Relaxed point defects in LaRuSiN (P4/nmm)

Each is one defect in a periodic cell, named by the atoms that it adds and removes. Nearby atoms may have rearranged, and its site needn't be the most stable one. Unless it was free, the lattice is the bulk crystal's, which may come from another functional.

One N vacancy (La16N15Ru16Si16), relaxed in r2SCAN:
63
Lattice="-8.0832 -8.0832 0 0 8.0832 8.1431 -16.1665 16.1665 16.2862" pbc="T T T"
La -7.073 -3.017 2.766
La -3.046 1.01 2.766
N -9.083 -5.063 3.002
N -5.077 -0.986 2.958
N -7.073 1.01 5.182
N -3.031 5.052 5.186
La -9.069 -0.986 5.38
La -5.076 3.007 5.38
Si -11.107 1.01 6.942
Si -7.073 5.044 6.942
Si -7.073 1.01 6.962
Si -3.031 5.052 6.977
Ru -13.159 1.01 8.081
Ru -7.073 7.096 8.081
Ru -9.092 1.01 8.167
Ru -11.109 3.024 8.157
Ru -7.073 3.03 8.167
Ru -9.086 5.046 8.157
Ru -5.06 5.046 8.157
Ru -3.025 7.08 8.157
Si -13.152 3.015 9.325
Si -9.077 7.089 9.325
Si -5.069 7.089 9.325
Si -9.092 3.03 9.369
La -15.156 5.038 10.909
La -11.114 5.052 10.876
La -11.1 9.094 10.909
La -7.073 9.094 10.897
N -17.152 3.007 11.101
N -13.16 3.007 11.101
N -13.146 7.084 11.145
N -9.069 7.097 11.101
N -11.056 9.094 13.314
N -11.114 13.135 13.329
N -7.073 13.076 13.314
La -17.278 6.972 13.548
La -13.034 6.972 13.548
La -9.069 11.09 13.523
La -13.034 11.215 13.548
Si -15.156 9.094 14.924
Si -19.206 9.094 15.085
Si -15.156 13.143 15.085
Si -11.114 13.135 15.12
Ru -17.153 9.094 16.224
Ru -15.156 11.091 16.224
Ru -21.22 9.094 16.31
Ru -19.204 11.107 16.3
Ru -17.169 13.141 16.3
Ru -13.143 13.141 16.3
Ru -15.156 15.158 16.31
Ru -11.12 15.164 16.3
Si -21.22 11.113 17.512
Si -17.16 11.098 17.468
Si -17.175 15.158 17.512
Si -13.137 15.158 17.512
La -15.156 17.177 18.921
La -19.198 13.135 19.019
N -21.229 11.104 19.289
N -17.166 15.167 19.289
N -19.257 17.177 21.458
N -15.156 21.277 21.458
La -21.243 15.18 21.666
La -17.278 19.299 21.692
